Relaxed structures: R-3m PdCoO2(01-12) on Fm-3m ScAs(100)

6 cells of PdCoO2(01-12) on 7 of ScAs(100), with [2-1-10] along [001]; the film is strained by +4.1% and −2.9% in the plane and −0.4% along its normal. The learned potential PET-MAD placed the film on the substrate, for up to three pairs of terminations. DFT then relaxed up to 6 Å on each side of the interface, with the rest of the substrate held and the rest of the film rigid, and the same atoms of each slab alone.

The interface (35 As, 30 Co, 60 O, 30 Pd and 35 Sc atoms), relaxed in r2SCAN+rVV10:
190
Lattice="3.868 3.868 0 -15.4721 11.6041 0 0 0 38.4" pbc="T T F"
As -1.932 1.936 7.583
As 1.936 1.936 7.583
As -5.8 5.804 7.583
As -1.932 5.804 7.583
As -9.668 9.672 7.583
As -5.8 9.672 7.583
As -9.668 13.54 7.583
Sc -0.002 0.005 7.763
Sc -3.87 3.873 7.763
Sc -0.002 3.873 7.763
Sc -7.738 7.741 7.763
Sc -3.87 7.741 7.763
Sc -11.606 11.609 7.763
Sc -7.738 11.609 7.763
As -0.001 0.001 10.402
Sc -1.934 1.936 10.381
Sc 1.934 1.936 10.381
As -3.869 3.869 10.402
As -0.001 3.869 10.402
Sc -5.802 5.804 10.381
Sc -1.934 5.804 10.381
As -7.737 7.737 10.402
As -3.869 7.737 10.402
Sc -9.67 9.672 10.381
Sc -5.802 9.672 10.381
As -11.605 11.605 10.402
As -7.737 11.605 10.402
Sc -9.67 13.54 10.381
Sc 0 0 13.12
As -1.934 1.934 13.12
As 1.934 1.934 13.12
Sc -3.868 3.868 13.12
Sc 0 3.868 13.12
As -5.802 5.802 13.12
As -1.934 5.802 13.12
Sc -7.736 7.736 13.12
Sc -3.868 7.736 13.12
As -9.67 9.67 13.12
As -5.802 9.67 13.12
Sc -11.604 11.604 13.12
Sc -7.736 11.604 13.12
As -9.67 13.538 13.12
As -0.006 0.004 15.82
Sc 1.917 1.949 15.816
Sc -1.96 1.959 15.839
As -3.879 3.877 15.812
As -0.037 3.904 15.822
Sc -1.952 5.818 15.756
As -3.858 7.725 15.847
Sc -5.797 9.663 15.787
Sc -9.675 13.541 15.846
Sc -5.8 5.798 15.868
As -7.743 7.741 15.863
Sc -9.67 9.669 15.883
As -11.615 11.613 15.892
As -7.729 11.595 15.891
As -5.66 9.523 18.413
As 1.782 2.083 18.529
Sc -3.877 3.874 18.543
Sc -0.04 3.907 18.515
As -9.567 13.431 18.546
Sc -11.584 15.449 18.515
As -1.923 1.923 18.607
As -1.947 5.812 18.633
Sc -3.848 7.713 18.578
Sc -7.594 11.459 18.636
As -5.804 5.801 18.709
Sc -7.777 7.773 18.686
Sc -11.779 11.776 18.711
As -9.799 9.795 18.787
O -6.695 10.559 20.408
O -11.073 14.937 20.484
O -3.917 3.913 20.564
O -1.998 5.862 20.589
O -8.378 8.374 20.597
O -12.846 12.842 20.686
Pd -5.216 9.08 20.931
Co 0.762 1.225 21.035
Co 2.638 3.101 21.035
Co -3.849 5.746 21.019
Co -1.882 7.713 21.019
Co -10.253 8.398 21.015
Co -8.402 10.249 21.015
Pd -9.678 13.542 21.042
Pd -2.511 2.506 21.062
Pd -0.57 4.433 21.099
Pd -7.015 7.011 21.184
Pd -11.518 11.513 21.289
O -3.74 7.604 21.413
O -1.102 1.098 21.516
O -8.253 12.117 21.489
O 0.84 3.024 21.551
O -5.617 5.613 21.598
O -10.133 10.129 21.647
O -3.493 5.441 22.886
O -1.577 7.356 22.886
O -9.962 7.988 22.884
O -7.992 9.957 22.884
O -14.467 12.504 22.901
O -12.509 14.462 22.902
Co -0.807 0.802 23.38
Co 1.134 2.729 23.394
Pd -2.105 4.035 23.41
Co -5.31 5.306 23.403
Pd -0.171 5.969 23.41
Pd -8.563 6.601 23.4
Co -3.398 7.261 23.364
Pd -6.606 8.559 23.4
Co -9.813 9.809 23.422
Pd -13.079 11.114 23.441
Co -7.904 11.768 23.375
Pd -11.118 13.074 23.441
O -0.694 2.626 23.886
O 1.238 4.558 23.886
O -5.212 7.142 23.885
O -3.278 9.075 23.885
O -11.652 9.715 23.899
O -9.719 11.647 23.899
O -0.494 0.49 25.229
O 1.441 2.422 25.235
O -5.004 5 25.244
O -3.073 6.937 25.209
O -7.584 11.448 25.22
O -9.514 9.51 25.257
Co -0.383 2.313 25.73
Pd -3.607 3.601 25.729
Co 1.551 4.247 25.73
Pd -1.673 5.535 25.729
Co -4.895 6.825 25.73
Pd -8.12 8.114 25.729
Co -2.961 8.759 25.73
Co -11.342 9.404 25.73
Pd -6.186 10.048 25.729
Co -9.408 11.338 25.73
Pd -12.633 12.627 25.729
Pd -10.699 14.561 25.729
O -2.204 2.198 26.235
O -0.27 4.133 26.235
O -6.717 6.711 26.235
O -4.783 8.645 26.235
O -11.229 11.224 26.235
O -9.295 13.158 26.235
O -0.073 2.003 27.569
O 1.861 3.938 27.569
O -4.586 6.516 27.569
O -2.652 8.45 27.569
O -11.032 9.095 27.569
O -9.098 11.029 27.569
Pd -3.189 5.122 28.039
Pd -1.255 7.056 28.039
Pd -9.635 7.701 28.039
Pd -7.701 9.635 28.039
Pd -14.148 12.213 28.039
Pd -12.214 14.147 28.039
Co -1.894 1.888 28.077
Co 0.04 3.822 28.077
Co -6.406 6.4 28.077
Co -4.472 8.335 28.077
Co -10.919 10.913 28.077
Co -8.985 12.847 28.077
O -1.786 3.714 28.541
O 0.148 5.648 28.541
O -8.233 6.293 28.541
O -6.299 8.227 28.541
O -12.745 10.805 28.541
O -10.811 12.739 28.541
O -1.617 1.612 29.963
O 0.317 3.547 29.963
O -6.13 6.125 29.963
O -4.196 8.059 29.963
O -10.643 10.638 29.963
O -8.709 12.572 29.963
Pd -0.168 0.169 30.337
Pd 1.766 2.103 30.337
Co -1.569 3.497 30.347
Pd -4.681 4.681 30.337
Co 0.365 5.431 30.347
Co -8.016 6.075 30.347
Pd -2.747 6.615 30.337
Co -6.082 8.01 30.347
Pd -9.193 9.194 30.337
Co -12.529 10.588 30.347
Pd -7.259 11.128 30.337
Co -10.595 12.522 30.347
O -3.318 3.31 30.848
O -1.384 5.244 30.848
O -7.83 7.823 30.848
O -5.896 9.757 30.848
O -12.343 12.335 30.848
O -10.409 14.269 30.848

The strained slab of R-3m PdCoO2(01-12) alone (30 Co, 60 O and 30 Pd atoms), relaxed in r2SCAN+rVV10:
120
Lattice="3.868 3.868 0 -15.4721 11.6041 0 0 0 24" pbc="T T F"
O -3.931 3.925 6.894
O -1.997 5.86 6.894
O -8.443 8.439 6.894
O -6.51 10.372 6.894
O -12.956 12.951 6.894
O -11.022 14.886 6.894
Co 0.765 1.164 7.39
Pd -2.566 2.56 7.397
Co 2.699 3.097 7.39
Pd -0.632 4.494 7.397
Co -3.747 5.676 7.39
Pd -7.078 7.073 7.397
Co -1.814 7.611 7.39
Co -10.194 8.255 7.39
Pd -5.144 9.007 7.397
Co -8.26 10.189 7.39
Pd -11.591 11.586 7.397
Pd -9.657 13.52 7.397
O -1.119 1.113 7.794
O 0.816 3.048 7.794
O -5.631 5.626 7.794
O -3.698 7.559 7.794
O -10.144 10.138 7.794
O -8.21 12.073 7.794
O -3.522 5.45 9.2
O -1.588 7.384 9.2
O -9.969 8.029 9.2
O -8.035 9.963 9.2
O -14.481 12.541 9.2
O -12.547 14.476 9.2
Co -0.838 0.832 9.656
Co 1.096 2.766 9.656
Pd -2.121 4.049 9.683
Co -5.351 5.345 9.656
Pd -0.187 5.983 9.683
Pd -8.568 6.628 9.683
Co -3.417 7.279 9.656
Pd -6.634 8.562 9.683
Co -9.863 9.857 9.656
Pd -13.08 11.14 9.683
Co -7.929 11.791 9.656
Pd -11.146 13.074 9.683
O -0.727 2.655 10.157
O 1.206 4.59 10.157
O -5.24 7.168 10.157
O -3.306 9.102 10.157
O -11.687 9.747 10.157
O -9.753 11.681 10.157
O -0.533 0.526 11.508
O 1.401 2.46 11.508
O -5.045 5.039 11.508
O -3.111 6.973 11.508
O -9.558 9.551 11.508
O -7.624 11.485 11.508
Co -0.421 2.348 12.001
Pd -3.645 3.637 12.001
Co 1.513 4.282 12.001
Pd -1.711 5.571 12.001
Co -4.933 6.861 12.001
Pd -8.158 8.15 12.001
Co -2.999 8.795 12.001
Co -11.38 9.44 12.001
Pd -6.224 10.084 12.001
Co -9.446 11.373 12.001
Pd -12.671 12.662 12.001
Pd -10.737 14.596 12.001
O -2.242 2.234 12.507
O -0.308 4.168 12.507
O -6.755 6.747 12.507
O -4.821 8.681 12.507
O -11.267 11.259 12.507
O -9.333 13.193 12.507
O -0.111 2.039 13.841
O 1.823 3.973 13.841
O -4.624 6.552 13.841
O -2.69 8.486 13.841
O -11.07 9.13 13.841
O -9.136 11.064 13.841
Co -1.932 1.923 14.349
Co 0.002 3.857 14.349
Pd -3.227 5.157 14.31
Co -6.444 6.436 14.349
Pd -1.293 7.091 14.31
Pd -9.673 7.736 14.31
Co -4.51 8.37 14.349
Pd -7.739 9.67 14.31
Co -10.957 10.949 14.349
Pd -14.186 12.249 14.31
Co -9.023 12.883 14.349
Pd -12.252 14.183 14.31
O -1.824 3.749 14.813
O 0.11 5.683 14.813
O -8.271 6.328 14.813
O -6.337 8.262 14.813
O -12.783 10.841 14.813
O -10.849 12.775 14.813
O -1.655 1.648 16.235
O 0.279 3.582 16.235
O -6.168 6.161 16.235
O -4.234 8.095 16.235
O -10.681 10.673 16.235
O -8.747 12.607 16.235
Pd -0.206 0.204 16.609
Pd 1.728 2.138 16.609
Co -1.607 3.532 16.619
Pd -4.719 4.717 16.609
Co 0.327 5.466 16.619
Co -8.054 6.111 16.619
Pd -2.785 6.651 16.609
Co -6.12 8.045 16.619
Pd -9.232 9.23 16.609
Co -12.567 10.624 16.619
Pd -7.297 11.164 16.609
Co -10.633 12.558 16.619
O -3.356 3.345 17.12
O -1.422 5.279 17.12
O -7.869 7.858 17.12
O -5.934 9.792 17.12
O -12.381 12.371 17.12
O -10.447 14.305 17.12
